Relaxed structures from a DFT study of an adlayer of SiH on Ni(111)

They can include metastable forms and reference structures, such as a clean host or a free molecule. Learned potentials proposed many of the starting structures, and made any amorphous part.

A slab (H8Ni64Si8, net moment 31.5 μB), relaxed in rev-vdW-DF2 with the first 32 atoms held:
80
Lattice="9.8909 0 0 -4.9455 8.5658 0 0 0 22.5" pbc="T T F"
Ni 0 0 6
Ni 2.473 0 6
Ni 4.946 0 6
Ni 7.418 0 6
Ni -1.236 2.141 6
Ni 1.236 2.141 6
Ni 3.709 2.141 6
Ni 6.182 2.141 6
Ni -2.473 4.283 6
Ni 0 4.283 6
Ni 2.473 4.283 6
Ni 4.946 4.283 6
Ni -3.709 6.424 6
Ni -1.236 6.424 6
Ni 1.236 6.424 6
Ni 3.709 6.424 6
Ni 0 1.428 8.019
Ni 2.473 1.428 8.019
Ni 4.946 1.428 8.019
Ni 7.418 1.428 8.019
Ni -1.236 3.569 8.019
Ni 1.236 3.569 8.019
Ni 3.709 3.569 8.019
Ni 6.182 3.569 8.019
Ni -2.473 5.71 8.019
Ni 0 5.71 8.019
Ni 2.473 5.71 8.019
Ni 4.946 5.71 8.019
Ni -3.709 7.852 8.019
Ni -1.236 7.852 8.019
Ni 1.236 7.852 8.019
Ni 3.709 7.852 8.019
Ni 1.239 0.709 10.028
Ni 3.718 0.706 10.03
Ni 8.644 0.71 10.041
Ni 0.003 2.847 10.023
Ni 2.478 2.846 10.015
Ni 4.951 2.868 10.04
Ni 7.42 2.866 10.021
Ni -1.226 4.99 10.027
Ni 1.242 4.989 10.045
Ni 3.721 4.992 10.038
Ni -2.473 7.141 10.036
Ni 0.013 7.125 10.023
Ni 4.951 7.138 10.024
Ni 6.19 0.709 10.053
Ni 6.179 5.005 10.06
Ni 2.471 7.14 10.056
Ni -1.223 6.422 12.048
Ni -0.003 0.01 12.061
Ni 2.486 0.053 12.095
Ni 1.243 2.141 12.06
Ni 3.747 2.123 12.073
Ni 6.193 2.138 12.08
Ni 8.638 2.149 12.073
Ni -0.003 4.225 12.092
Ni -2.462 4.346 12.077
Ni 2.499 4.264 12.065
Ni 4.975 4.286 12.11
Ni 1.241 6.435 12.142
Ni 3.717 6.42 12.06
Ni 6.191 6.404 12.142
Ni 0.008 8.5 12.075
Ni 2.464 8.553 12.121
Si -0.006 1.448 13.737
Si 4.987 1.356 13.729
Si 2.501 2.821 13.736
Si 7.401 2.924 13.726
Si -0.092 5.658 13.754
Si 2.571 5.665 13.772
Si -2.364 7.178 13.75
Si 4.865 7.177 13.769
H 4.974 1.218 15.226
H 0.003 1.487 15.237
H 2.483 2.788 15.236
H 7.414 3.067 15.223
H -0.216 5.491 15.244
H -2.244 7.342 15.241
H 2.656 5.635 15.27
H 4.783 7.209 15.268

A slab (H8Ni64Si8, net moment 29.1 μB), relaxed in rev-vdW-DF2 with the first 32 atoms held:
80
Lattice="9.8909 0 0 -4.9455 8.5658 0 0 0 22.5" pbc="T T F"
Ni 0 0 6
Ni 2.473 0 6
Ni 4.946 0 6
Ni 7.418 0 6
Ni -1.236 2.141 6
Ni 1.236 2.141 6
Ni 3.709 2.141 6
Ni 6.182 2.141 6
Ni -2.473 4.283 6
Ni 0 4.283 6
Ni 2.473 4.283 6
Ni 4.946 4.283 6
Ni -3.709 6.424 6
Ni -1.236 6.424 6
Ni 1.236 6.424 6
Ni 3.709 6.424 6
Ni 0 1.428 8.019
Ni 2.473 1.428 8.019
Ni 4.946 1.428 8.019
Ni 7.418 1.428 8.019
Ni -1.236 3.569 8.019
Ni 1.236 3.569 8.019
Ni 3.709 3.569 8.019
Ni 6.182 3.569 8.019
Ni -2.473 5.71 8.019
Ni 0 5.71 8.019
Ni 2.473 5.71 8.019
Ni 4.946 5.71 8.019
Ni -3.709 7.852 8.019
Ni -1.236 7.852 8.019
Ni 1.236 7.852 8.019
Ni 3.709 7.852 8.019
Ni 1.243 0.713 10.041
Ni 3.707 0.707 10.029
Ni 6.189 0.71 10.041
Ni 8.66 0.711 10.022
Ni 7.416 2.849 10.029
Ni 0.007 2.851 10.041
Ni 2.478 2.853 10.022
Ni 4.952 2.854 10.041
Ni -1.23 4.995 10.041
Ni 1.235 4.99 10.029
Ni 3.716 4.993 10.041
Ni 6.187 4.994 10.022
Ni -2.466 7.134 10.041
Ni 0.005 7.136 10.021
Ni 2.479 7.137 10.041
Ni 4.944 7.131 10.029
Ni 7.468 0.019 12.095
Ni -1.228 2.132 12.075
Ni 3.715 2.136 12.075
Ni 6.144 2.108 12.106
Ni 1.287 2.16 12.095
Ni -0.038 4.249 12.107
Ni -2.467 4.277 12.074
Ni 2.481 4.274 12.075
Ni 4.996 4.301 12.095
Ni -3.7 6.415 12.076
Ni -1.186 6.443 12.096
Ni 1.242 6.419 12.074
Ni 3.671 6.391 12.107
Ni -2.511 8.532 12.107
Ni -4.94 8.56 12.075
Ni 0.009 8.556 12.076
Si 3.7 0.697 13.727
Si 0.034 1.434 13.727
Si 7.41 2.838 13.726
Si 3.743 3.576 13.727
Si 1.228 4.981 13.727
Si -2.439 5.717 13.727
Si 4.937 7.122 13.727
Si 1.27 7.858 13.727
H 3.613 0.656 15.228
H 0.126 1.479 15.227
H 7.322 2.797 15.228
H 3.835 3.621 15.227
H 1.141 4.939 15.228
H -2.347 5.762 15.228
H 4.85 7.081 15.229
H 1.362 7.903 15.227

A slab (H9Ni64Si9, net moment 31.2 μB), relaxed in rev-vdW-DF2 with the first 32 atoms held:
82
Lattice="9.8909 0 0 -4.9455 8.5658 0 0 0 22.5" pbc="T T F"
Ni 0 0 6
Ni 2.473 0 6
Ni 4.946 0 6
Ni 7.418 0 6
Ni -1.236 2.141 6
Ni 1.236 2.141 6
Ni 3.709 2.141 6
Ni 6.182 2.141 6
Ni -2.473 4.283 6
Ni 0 4.283 6
Ni 2.473 4.283 6
Ni 4.946 4.283 6
Ni -3.709 6.424 6
Ni -1.236 6.424 6
Ni 1.236 6.424 6
Ni 3.709 6.424 6
Ni 0 1.428 8.019
Ni 2.473 1.428 8.019
Ni 4.946 1.428 8.019
Ni 7.418 1.428 8.019
Ni -1.236 3.569 8.019
Ni 1.236 3.569 8.019
Ni 3.709 3.569 8.019
Ni 6.182 3.569 8.019
Ni -2.473 5.71 8.019
Ni 0 5.71 8.019
Ni 2.473 5.71 8.019
Ni 4.946 5.71 8.019
Ni -3.709 7.852 8.019
Ni -1.236 7.852 8.019
Ni 1.236 7.852 8.019
Ni 3.709 7.852 8.019
Ni 3.704 0.702 10.02
Ni 6.187 0.734 10.044
Ni 8.671 0.701 10.018
Ni 0.016 2.847 10.02
Ni 2.469 2.848 10.023
Ni 4.959 2.841 10.04
Ni 7.416 2.84 10.041
Ni -1.228 4.999 10.009
Ni 1.243 5.009 9.995
Ni 3.713 4.999 10.009
Ni 6.188 5.004 10.038
Ni 0 7.147 10.024
Ni 2.484 7.145 10.022
Ni 1.242 0.705 10.078
Ni -2.478 7.128 10.086
Ni 4.962 7.128 10.087
Ni -1.196 2.138 12.035
Ni 3.691 2.137 12.041
Ni -2.408 4.277 12.025
Ni 0.037 4.284 12.021
Ni 2.458 4.285 12.031
Ni 4.905 4.278 12.023
Ni 1.248 6.455 12.043
Ni 2.456 0.008 12.148
Ni 4.953 0.022 12.063
Ni 7.43 0.024 12.054
Ni 1.248 2.143 12.094
Ni -1.172 6.398 12.088
Ni 3.667 6.397 12.092
Ni 0.034 0.009 12.153
Ni 6.191 2.183 12.288
Ni 6.194 6.346 12.329
Si -1.141 3.558 13.714
Si 3.647 3.561 13.717
Si 1.239 5.036 13.703
Si 1.253 7.877 13.736
Si 3.813 0.83 13.793
Si 8.558 0.836 13.789
Si 6.195 4.476 13.76
Si -2.287 7.13 13.851
Si 4.785 7.131 13.851
H -1.117 3.626 15.211
H 3.615 3.634 15.214
H 1.238 5.048 15.203
H 1.251 7.809 15.234
H 3.96 0.999 15.278
H 8.41 0.996 15.275
H 6.197 4.539 15.258
H -2.139 6.841 15.322
H 4.63 6.848 15.322

A slab (H9Ni64Si9, net moment 30.8 μB), relaxed in rev-vdW-DF2 with the first 32 atoms held:
82
Lattice="9.8909 0 0 -4.9455 8.5658 0 0 0 22.5" pbc="T T F"
Ni 0 0 6
Ni 2.473 0 6
Ni 4.946 0 6
Ni 7.418 0 6
Ni -1.236 2.141 6
Ni 1.236 2.141 6
Ni 3.709 2.141 6
Ni 6.182 2.141 6
Ni -2.473 4.283 6
Ni 0 4.283 6
Ni 2.473 4.283 6
Ni 4.946 4.283 6
Ni -3.709 6.424 6
Ni -1.236 6.424 6
Ni 1.236 6.424 6
Ni 3.709 6.424 6
Ni 0 1.428 8.019
Ni 2.473 1.428 8.019
Ni 4.946 1.428 8.019
Ni 7.418 1.428 8.019
Ni -1.236 3.569 8.019
Ni 1.236 3.569 8.019
Ni 3.709 3.569 8.019
Ni 6.182 3.569 8.019
Ni -2.473 5.71 8.019
Ni 0 5.71 8.019
Ni 2.473 5.71 8.019
Ni 4.946 5.71 8.019
Ni -3.709 7.852 8.019
Ni -1.236 7.852 8.019
Ni 1.236 7.852 8.019
Ni 3.709 7.852 8.019
Ni 1.241 0.718 10.042
Ni 3.719 0.713 9.994
Ni 6.187 0.727 10.018
Ni 8.655 0.713 9.993
Ni 0.019 2.834 10.049
Ni 4.961 2.866 10.045
Ni 7.413 2.868 10.045
Ni -1.232 4.99 10.044
Ni 1.241 4.984 10.007
Ni 3.715 4.99 10.044
Ni 0.006 7.13 10.013
Ni 2.48 7.128 10.014
Ni 2.465 2.833 10.052
Ni 6.188 5.008 10.091
Ni -2.476 7.123 10.057
Ni 4.959 7.123 10.058
Ni 2.537 0.001 12.022
Ni 9.845 0.001 12.024
Ni 3.748 2.138 12.043
Ni 8.634 2.135 12.036
Ni 1.246 6.381 12.043
Ni 0.037 8.554 12.03
Ni 2.455 8.551 12.021
Ni 6.192 2.14 12.088
Ni 0.012 4.243 12.056
Ni 2.478 4.243 12.06
Ni 4.98 4.274 12.145
Ni -1.174 6.439 12.087
Ni 3.67 6.435 12.088
Ni 7.408 4.276 12.156
Ni -3.7 6.51 12.327
Ni 1.246 2.085 12.373
Si 3.796 0.717 13.718
Si 8.574 0.718 13.715
Si 1.242 4.955 13.737
Si 1.252 7.8 13.705
Si -1.118 3.434 13.79
Si 3.618 3.448 13.794
Si -2.293 5.727 13.848
Si -3.701 8.443 13.763
Si 4.793 5.714 13.852
H 3.833 0.647 15.214
H 8.539 0.652 15.212
H 1.233 5.028 15.235
H 1.25 7.788 15.204
H -0.992 3.285 15.279
H 3.476 3.277 15.28
H -2.119 6.015 15.316
H 4.649 6.005 15.323
H -3.709 8.316 15.258

A slab (H9Ni64Si9, net moment 30.8 μB), relaxed in rev-vdW-DF2 with the first 32 atoms held:
82
Lattice="9.8909 0 0 -4.9455 8.5658 0 0 0 22.5" pbc="T T F"
Ni 0 0 6
Ni 2.473 0 6
Ni 4.946 0 6
Ni 7.418 0 6
Ni -1.236 2.141 6
Ni 1.236 2.141 6
Ni 3.709 2.141 6
Ni 6.182 2.141 6
Ni -2.473 4.283 6
Ni 0 4.283 6
Ni 2.473 4.283 6
Ni 4.946 4.283 6
Ni -3.709 6.424 6
Ni -1.236 6.424 6
Ni 1.236 6.424 6
Ni 3.709 6.424 6
Ni 0 1.428 8.019
Ni 2.473 1.428 8.019
Ni 4.946 1.428 8.019
Ni 7.418 1.428 8.019
Ni -1.236 3.569 8.019
Ni 1.236 3.569 8.019
Ni 3.709 3.569 8.019
Ni 6.182 3.569 8.019
Ni -2.473 5.71 8.019
Ni 0 5.71 8.019
Ni 2.473 5.71 8.019
Ni 4.946 5.71 8.019
Ni -3.709 7.852 8.019
Ni -1.236 7.852 8.019
Ni 1.236 7.852 8.019
Ni 3.709 7.852 8.019
Ni 3.716 0.707 9.993
Ni 6.192 0.713 10.013
Ni 8.668 0.716 10.007
Ni 0.028 2.849 10.049
Ni 2.471 2.849 10.043
Ni 7.426 2.855 10.044
Ni -1.25 4.995 10.046
Ni 1.238 4.997 9.992
Ni -2.474 7.119 10.045
Ni -0.009 7.128 10.017
Ni 2.485 7.137 10.013
Ni 4.955 7.136 10.044
Ni 1.251 0.732 10.051
Ni 4.957 2.866 10.058
Ni 3.729 4.992 10.058
Ni 6.175 4.986 10.093
Ni 7.46 0.013 12.042
Ni 3.739 2.086 12.022
Ni -0.002 4.305 12.033
Ni 2.449 4.321 12.025
Ni 1.241 6.447 12.02
Ni -2.447 8.536 12.039
Ni 0.029 8.54 12.029
Ni 0.037 0.014 12.06
Ni 6.199 2.08 12.085
Ni -1.197 2.151 12.056
Ni -3.682 6.401 12.149
Ni -1.229 6.417 12.088
Ni 3.68 6.452 12.087
Ni -2.47 4.296 12.16
Ni 4.877 4.232 12.331
Ni 1.288 2.16 12.377
Si 3.752 0.637 13.718
Si 8.693 0.73 13.735
Si 1.193 5.066 13.715
Si 1.289 7.864 13.705
Si 3.204 3.268 13.764
Si 6.26 3.403 13.847
Si -1.053 3.534 13.789
Si -3.645 7.999 13.791
Si 4.867 5.843 13.851
H 3.829 0.642 15.214
H 8.627 0.704 15.233
H 1.233 5.127 15.212
H 1.3 7.873 15.204
H 6.106 3.108 15.316
H 3.304 3.336 15.26
H -0.87 3.497 15.279
H 4.551 5.834 15.324
H -3.578 8.196 15.279

A slab (H9Ni64Si9, net moment 29.7 μB), relaxed in rev-vdW-DF2 with the first 32 atoms held:
82
Lattice="9.8909 0 0 -4.9455 8.5658 0 0 0 22.5" pbc="T T F"
Ni 0 0 6
Ni 2.473 0 6
Ni 4.946 0 6
Ni 7.418 0 6
Ni -1.236 2.141 6
Ni 1.236 2.141 6
Ni 3.709 2.141 6
Ni 6.182 2.141 6
Ni -2.473 4.283 6
Ni 0 4.283 6
Ni 2.473 4.283 6
Ni 4.946 4.283 6
Ni -3.709 6.424 6
Ni -1.236 6.424 6
Ni 1.236 6.424 6
Ni 3.709 6.424 6
Ni 0 1.428 8.019
Ni 2.473 1.428 8.019
Ni 4.946 1.428 8.019
Ni 7.418 1.428 8.019
Ni -1.236 3.569 8.019
Ni 1.236 3.569 8.019
Ni 3.709 3.569 8.019
Ni 6.182 3.569 8.019
Ni -2.473 5.71 8.019
Ni 0 5.71 8.019
Ni 2.473 5.71 8.019
Ni 4.946 5.71 8.019
Ni -3.709 7.852 8.019
Ni -1.236 7.852 8.019
Ni 1.236 7.852 8.019
Ni 3.709 7.852 8.019
Ni 1.245 0.708 10.04
Ni 3.704 0.705 10.028
Ni 8.648 0.709 10.049
Ni 0.001 2.837 10.026
Ni 2.487 2.855 10.005
Ni -1.246 4.997 10.026
Ni 1.241 4.993 10.001
Ni 3.723 4.99 10.037
Ni 6.179 4.985 10.048
Ni -2.468 7.139 10.041
Ni 0.013 7.143 10.004
Ni 2.48 7.144 10.037
Ni 4.943 7.131 10.025
Ni 6.188 0.726 10.057
Ni 4.963 2.845 10.058
Ni 7.432 2.858 10.077
Ni 1.296 2.185 12.039
Ni -0.032 4.253 12.005
Ni 2.469 4.286 12.047
Ni -1.158 6.442 12.04
Ni 1.248 6.4 12.043
Ni 3.699 2.116 12.06
Ni 4.939 4.305 12.142
Ni 3.677 6.394 12.082
Ni 6.188 6.411 12.07
Ni 2.5 8.531 12.143
Ni -4.941 8.562 12.068
Ni -0.01 8.554 12.057
Ni 6.197 2.141 12.175
Ni -1.177 2.166 12.158
Ni -2.409 4.307 12.154
Ni -2.525 8.523 12.175
Si 1.145 4.935 13.68
Si 4.931 7.121 13.728
Si 3.733 0.71 13.754
Si 0.248 1.395 13.758
Si 3.591 3.519 13.763
Si -2.366 5.926 13.758
Si 1.144 7.751 13.762
Si 7.504 1.393 13.879
Si 6.212 3.652 13.879
H 0.609 1.508 15.214
H 3.354 3.508 15.247
H 0.978 4.839 15.169
H -2.096 6.186 15.216
H 4.792 7.05 15.225
H 1.03 7.544 15.246
H 3.667 0.679 15.257
H 7.604 1.304 15.38
H 6.196 3.787 15.38

A slab (H10Ni64Si10, net moment 30.6 μB), relaxed in rev-vdW-DF2 with the first 32 atoms held:
84
Lattice="9.8909 0 0 -4.9455 8.5658 0 0 0 22.5" pbc="T T F"
Ni 0 0 6
Ni 2.473 0 6
Ni 4.946 0 6
Ni 7.418 0 6
Ni -1.236 2.141 6
Ni 1.236 2.141 6
Ni 3.709 2.141 6
Ni 6.182 2.141 6
Ni -2.473 4.283 6
Ni 0 4.283 6
Ni 2.473 4.283 6
Ni 4.946 4.283 6
Ni -3.709 6.424 6
Ni -1.236 6.424 6
Ni 1.236 6.424 6
Ni 3.709 6.424 6
Ni 0 1.428 8.019
Ni 2.473 1.428 8.019
Ni 4.946 1.428 8.019
Ni 7.418 1.428 8.019
Ni -1.236 3.569 8.019
Ni 1.236 3.569 8.019
Ni 3.709 3.569 8.019
Ni 6.182 3.569 8.019
Ni -2.473 5.71 8.019
Ni 0 5.71 8.019
Ni 2.473 5.71 8.019
Ni 4.946 5.71 8.019
Ni -3.709 7.852 8.019
Ni -1.236 7.852 8.019
Ni 1.236 7.852 8.019
Ni 3.709 7.852 8.019
Ni 1.254 0.704 10.014
Ni 3.703 0.704 10.015
Ni 6.203 0.702 10.03
Ni 8.644 0.702 10.03
Ni 0.006 2.865 10.015
Ni 2.478 2.852 9.983
Ni 4.951 2.865 10.015
Ni 7.424 2.866 10.018
Ni 1.231 4.987 10.015
Ni 3.727 4.986 10.014
Ni -0.007 7.128 10.018
Ni 4.963 7.128 10.017
Ni 2.478 7.154 10.03
Ni -1.238 4.997 10.119
Ni 6.197 4.998 10.119
Ni -2.467 7.125 10.119
Ni 0.022 0.021 12.001
Ni 4.941 0.022 12.003
Ni -1.196 2.133 12.005
Ni 1.256 2.14 12.013
Ni 3.709 2.142 12.015
Ni 6.161 2.134 12.003
Ni 2.484 4.267 12.013
Ni 1.264 6.394 12.005
Ni 3.702 6.395 12
Ni 2.483 0.014 12.165
Ni 0.028 4.267 12.163
Ni 4.939 4.267 12.165
Ni 7.428 4.186 12.262
Ni -1.148 6.464 12.262
Ni 6.111 6.465 12.264
Ni 2.478 8.563 12.605
Si 0.058 1.445 13.707
Si 4.907 1.45 13.707
Si 2.478 2.852 13.688
Si 2.487 5.653 13.707
Si 7.428 2.292 13.77
Si 0.49 7.41 13.77
Si 4.466 7.415 13.771
Si -1.216 4.984 13.973
Si 6.181 4.985 13.974
Si -2.464 7.144 13.974
H 0.126 1.491 15.203
H 4.837 1.493 15.203
H 2.473 2.854 15.187
H 2.483 5.569 15.203
H 7.43 2.442 15.263
H -0.602 4.631 15.301
H 5.567 4.636 15.303
H 0.362 7.335 15.264
H 4.598 7.341 15.264
H -2.468 7.851 15.303

A slab (H10Ni64Si10, net moment 30.7 μB), relaxed in rev-vdW-DF2 with the first 32 atoms held:
84
Lattice="9.8909 0 0 -4.9455 8.5658 0 0 0 22.5" pbc="T T F"
Ni 0 0 6
Ni 2.473 0 6
Ni 4.946 0 6
Ni 7.418 0 6
Ni -1.236 2.141 6
Ni 1.236 2.141 6
Ni 3.709 2.141 6
Ni 6.182 2.141 6
Ni -2.473 4.283 6
Ni 0 4.283 6
Ni 2.473 4.283 6
Ni 4.946 4.283 6
Ni -3.709 6.424 6
Ni -1.236 6.424 6
Ni 1.236 6.424 6
Ni 3.709 6.424 6
Ni 0 1.428 8.019
Ni 2.473 1.428 8.019
Ni 4.946 1.428 8.019
Ni 7.418 1.428 8.019
Ni -1.236 3.569 8.019
Ni 1.236 3.569 8.019
Ni 3.709 3.569 8.019
Ni 6.182 3.569 8.019
Ni -2.473 5.71 8.019
Ni 0 5.71 8.019
Ni 2.473 5.71 8.019
Ni 4.946 5.71 8.019
Ni -3.709 7.852 8.019
Ni -1.236 7.852 8.019
Ni 1.236 7.852 8.019
Ni 3.709 7.852 8.019
Ni 1.256 0.704 10.009
Ni 3.709 0.705 10.031
Ni 8.656 0.706 10.04
Ni 7.423 2.841 10.034
Ni -0.011 2.853 10.029
Ni 2.477 2.853 9.982
Ni 4.953 2.86 10.031
Ni -1.23 4.993 10.045
Ni 1.233 5.008 10.029
Ni 3.727 4.985 10.009
Ni 0.015 7.14 10.034
Ni 2.48 7.141 10.04
Ni 4.966 7.127 10.013
Ni 6.189 0.71 10.064
Ni 6.19 4.996 10.084
Ni -2.468 7.132 10.084
Ni 1.236 2.139 11.99
Ni 3.704 2.144 12.032
Ni 2.475 4.285 11.99
Ni 3.738 6.392 12.01
Ni -4.904 8.558 12.01
Ni 6.166 2.195 12.09
Ni -2.424 4.213 12.082
Ni 0.038 4.261 12.092
Ni -1.151 6.418 12.083
Ni -0.054 8.553 12.089
Ni 2.481 0.011 12.164
Ni 8.652 2.138 12.152
Ni 4.941 4.27 12.164
Ni -3.684 6.411 12.239
Ni 1.239 6.428 12.151
Ni 2.526 8.535 12.172
Si 0.152 1.382 13.722
Si 2.424 2.884 13.669
Si 2.59 5.602 13.722
Si 4.819 1.5 13.798
Si 4.765 7.242 13.759
Si 7.328 1.52 13.892
Si 6.302 4.835 13.907
Si -1.152 4.948 13.872
Si -2.271 7.118 13.907
Si 1.109 7.881 13.891
H 0.246 1.403 15.218
H 2.381 2.909 15.165
H -0.505 4.573 15.182
H 2.621 5.511 15.218
H 4.501 1.683 15.258
H 7.533 1.995 15.309
H 5.724 4.515 15.261
H 4.68 7.294 15.254
H 0.79 7.462 15.305
H -2.28 7.77 15.265

A slab (H10Ni64Si10, net moment 30.2 μB), relaxed in rev-vdW-DF2 with the first 32 atoms held:
84
Lattice="9.8909 0 0 -4.9455 8.5658 0 0 0 22.5" pbc="T T F"
Ni 0 0 6
Ni 2.473 0 6
Ni 4.946 0 6
Ni 7.418 0 6
Ni -1.236 2.141 6
Ni 1.236 2.141 6
Ni 3.709 2.141 6
Ni 6.182 2.141 6
Ni -2.473 4.283 6
Ni 0 4.283 6
Ni 2.473 4.283 6
Ni 4.946 4.283 6
Ni -3.709 6.424 6
Ni -1.236 6.424 6
Ni 1.236 6.424 6
Ni 3.709 6.424 6
Ni 0 1.428 8.019
Ni 2.473 1.428 8.019
Ni 4.946 1.428 8.019
Ni 7.418 1.428 8.019
Ni -1.236 3.569 8.019
Ni 1.236 3.569 8.019
Ni 3.709 3.569 8.019
Ni 6.182 3.569 8.019
Ni -2.473 5.71 8.019
Ni 0 5.71 8.019
Ni 2.473 5.71 8.019
Ni 4.946 5.71 8.019
Ni -3.709 7.852 8.019
Ni -1.236 7.852 8.019
Ni 1.236 7.852 8.019
Ni 3.709 7.852 8.019
Ni 8.669 0.705 10.008
Ni 0.024 2.84 10.023
Ni 4.949 2.844 10.022
Ni 7.409 2.856 10.044
Ni -1.233 4.979 10.019
Ni 1.255 4.99 10.027
Ni 3.702 4.986 10.034
Ni 6.198 5.001 10.049
Ni 4.975 7.139 10.03
Ni 0.005 7.153 10.015
Ni 2.462 7.151 9.973
Ni 1.254 0.711 10.067
Ni 3.704 0.691 10.053
Ni 6.179 0.729 10.051
Ni 2.473 2.866 10.071
Ni -2.473 7.118 10.064
Ni 3.671 6.515 11.93
Ni 7.435 0.006 12.034
Ni -1.219 2.139 12.001
Ni 3.702 2.117 12.036
Ni 4.967 4.238 12.018
Ni 0.04 4.258 12.026
Ni -1.14 6.373 12.02
Ni 1.262 6.43 12.007
Ni -0.012 8.55 12.149
Ni 4.963 8.53 12.099
Ni 1.236 2.139 12.18
Ni 6.224 2.128 12.197
Ni -2.438 4.343 12.155
Ni -2.434 8.494 12.165
Ni 2.565 4.334 12.34
Ni 6.073 6.367 12.303
Si 8.592 0.771 13.746
Si -1.115 3.489 13.745
Si 4.201 5.447 13.7
Si 1.338 7.783 13.734
Si 1.058 5.119 13.763
Si -2.272 6.909 13.764
Si 1.236 0.571 13.899
Si 4.818 1.449 13.859
Si 2.586 2.736 13.909
Si 6.15 3.707 13.855
H 8.307 0.806 15.221
H -0.95 3.457 15.236
H 4.016 5.74 15.163
H -1.967 6.674 15.22
H 1.439 7.705 15.226
H 4.768 1.18 15.34
H 6.166 3.957 15.34
H 0.973 5.179 15.258
H 1.259 0.284 15.38
H 2.631 3.02 15.388

A slab (H12Ni64Si12, net moment 31.7 μB), relaxed in rev-vdW-DF2 with the first 32 atoms held:
88
Lattice="9.8909 0 0 -4.9455 8.5658 0 0 0 22.5" pbc="T T F"
Ni 0 0 6
Ni 2.473 0 6
Ni 4.946 0 6
Ni 7.418 0 6
Ni -1.236 2.141 6
Ni 1.236 2.141 6
Ni 3.709 2.141 6
Ni 6.182 2.141 6
Ni -2.473 4.283 6
Ni 0 4.283 6
Ni 2.473 4.283 6
Ni 4.946 4.283 6
Ni -3.709 6.424 6
Ni -1.236 6.424 6
Ni 1.236 6.424 6
Ni 3.709 6.424 6
Ni 0 1.428 8.019
Ni 2.473 1.428 8.019
Ni 4.946 1.428 8.019
Ni 7.418 1.428 8.019
Ni -1.236 3.569 8.019
Ni 1.236 3.569 8.019
Ni 3.709 3.569 8.019
Ni 6.182 3.569 8.019
Ni -2.473 5.71 8.019
Ni 0 5.71 8.019
Ni 2.473 5.71 8.019
Ni 4.946 5.71 8.019
Ni -3.709 7.852 8.019
Ni -1.236 7.852 8.019
Ni 1.236 7.852 8.019
Ni 3.709 7.852 8.019
Ni 3.7 0.698 10.02
Ni 6.187 0.732 10.018
Ni 8.676 0.699 10.02
Ni 0.024 2.845 10.02
Ni 2.461 2.843 10.02
Ni -1.249 4.983 10.018
Ni 1.243 5.013 10.008
Ni 3.732 4.983 10.017
Ni 0.023 7.125 10.008
Ni 2.461 7.125 10.008
Ni -2.464 7.154 10.02
Ni 4.95 7.155 10.02
Ni 4.968 2.862 10.064
Ni 7.409 2.86 10.066
Ni 6.187 4.974 10.064
Ni 1.242 0.711 10.161
Ni -1.213 2.128 11.966
Ni 3.71 2.129 11.965
Ni 0.028 4.305 11.975
Ni 2.466 4.304 11.975
Ni -3.698 6.43 11.965
Ni -1.193 6.42 11.975
Ni 3.687 6.42 11.974
Ni 0.026 8.53 11.975
Ni 2.468 8.53 11.975
Ni 6.193 2.082 12.29
Ni 1.248 2.191 12.32
Ni -2.416 4.303 12.29
Ni 4.91 4.304 12.288
Ni -2.414 8.532 12.315
Ni 4.909 8.531 12.32
Ni 1.246 6.419 13.153
Si 6.191 0.322 13.842
Si 1.247 3.976 13.85
Si -0.892 5.184 13.843
Si 3.385 5.184 13.841
Si -0.87 7.641 13.849
Si 3.362 7.639 13.85
Si -0.177 1.53 13.903
Si 2.674 1.528 13.902
Si 4.769 2.742 13.881
Si 7.616 2.741 13.881
Si 6.192 5.206 13.881
Si -3.695 7.627 13.902
H 6.192 0.59 15.321
H 1.246 3.713 15.329
H 3.62 5.048 15.32
H -1.122 5.051 15.322
H -1.097 7.772 15.329
H 3.589 7.773 15.329
H 0.037 1.406 15.384
H 2.454 1.403 15.382
H 4.999 2.874 15.358
H 7.388 2.873 15.359
H 6.193 4.94 15.358
H -3.698 7.881 15.382
